Relaxed crystal structures

HfWO4 (P-421m), relaxed in r2SCAN:
{"group": "P-42_1m", "cell": {"a": 4.898, "c": 11.906}, "sites": [["W", "2c", 0, 0.5, 0.8356], ["W", "2c", 0, 0.5, 0.0446], ["Hf", "2c", 0, 0.5, 0.3019], ["Hf", "2c", 0, 0.5, 0.5701], ["O", "4e", 0.2233, 0.7233, 0.9398], ["O", "4e", 0.2087, 0.7087, 0.1714], ["O", "4e", 0.1949, 0.6949, 0.4345], ["O", "4e", 0.1956, 0.6956, 0.7031]]}

TaWO4 (I41md), relaxed in r2SCAN:
{"group": "I4_1md", "cell": {"a": 6.932, "c": 5.71}, "sites": [["W", "4a", 0, 0, 0.022], ["Ta", "4a", 0, 0, 0.4833], ["O", "8b", 0, 0.222, 0.2438], ["O", "8b", 0, 0.2052, 0.7468]]}

NbWO4 (I41md), relaxed in r2SCAN:
{"group": "I4_1md", "cell": {"a": 6.926, "c": 5.719}, "sites": [["W", "4a", 0, 0, 0.022], ["Nb", "4a", 0, 0, 0.4836], ["O", "8b", 0, 0.2225, 0.2406], ["O", "8b", 0, 0.2035, 0.7516]]}

TaNbO4 (I41md), relaxed in r2SCAN:
{"group": "I4_1md", "cell": {"a": 6.912, "c": 5.932}, "sites": [["Ta", "4a", 0, 0, 0.022], ["Nb", "4a", 0, 0, 0.4857], ["O", "8b", 0, 0.2198, 0.2347], ["O", "8b", 0, 0.2107, 0.7587]]}

TaNbO4 (Pc), relaxed in r2SCAN:
{"group": "Pc", "cell": {"a": 5.986, "b": 4.845, "c": 5.688, "beta": 121.7}, "sites": [["Nb", "2a", 0.232, 0.7259, 0.012], ["Ta", "2a", 0.7692, 0.7703, 0.9848], ["O", "2a", 0.118, 0.9793, 0.2165], ["O", "2a", 0.869, 0.5223, 0.7756], ["O", "2a", 0.4103, 0.4453, 0.2918], ["O", "2a", 0.6004, 0.0487, 0.6972]]}
